Relaxed crystal structures

La2AgSe (Cmcm), relaxed in r2SCAN:
{"group": "Cmcm", "cell": {"a": 4.229, "b": 25.001, "c": 4.404}, "sites": [["La", "4c", 0, 0.0707, 0.25], ["La", "4c", 0, 0.3128, 0.25], ["Ag", "4c", 0, 0.4609, 0.25], ["Se", "4c", 0, 0.1916, 0.25]]}

AgCuSe2 (C2/m), relaxed in r2SCAN:
{"group": "C2/m", "cell": {"a": 7.744, "b": 3.564, "c": 6.477, "beta": 112.43}, "sites": [["Ag", "2a", 0, 0, 0], ["Cu", "2d", 0, 0.5, 0.5], ["Se", "4i", 0.1677, 0, 0.7278]]}

AgCuSe2 (P21/c), relaxed in r2SCAN:
{"group": "P2_1/c", "cell": {"a": 5.824, "b": 7.313, "c": 7.642, "beta": 89.28}, "sites": [["Cu", "4e", 0.4584, 0.1132, 0.865], ["Ag", "4e", 0.0573, 0.8746, 0.3627], ["Se", "4e", 0.1572, 0.0699, 0.0832], ["Se", "4e", 0.3883, 0.9194, 0.6151]]}

AgCuSe2 (P42/ncm), relaxed in r2SCAN:
{"group": "P4_2/ncm", "origin": 2, "cell": {"a": 5.31, "c": 14.753}, "sites": [["Cu", "4b", 0.75, 0.25, 0.75], ["Ag", "4d", 0, 0, 0], ["Se", "8i", 0.0842, 0.0842, 0.1622]]}

AgCuSe2 (P21/c), relaxed in r2SCANh:
{"group": "P2_1/c", "cell": {"a": 5.829, "b": 7.351, "c": 7.622, "beta": 89.67}, "sites": [["Cu", "4e", 0.4544, 0.1158, 0.8667], ["Ag", "4e", 0.0551, 0.8731, 0.3644], ["Se", "4e", 0.1542, 0.0677, 0.0845], ["Se", "4e", 0.3897, 0.9215, 0.613]]}
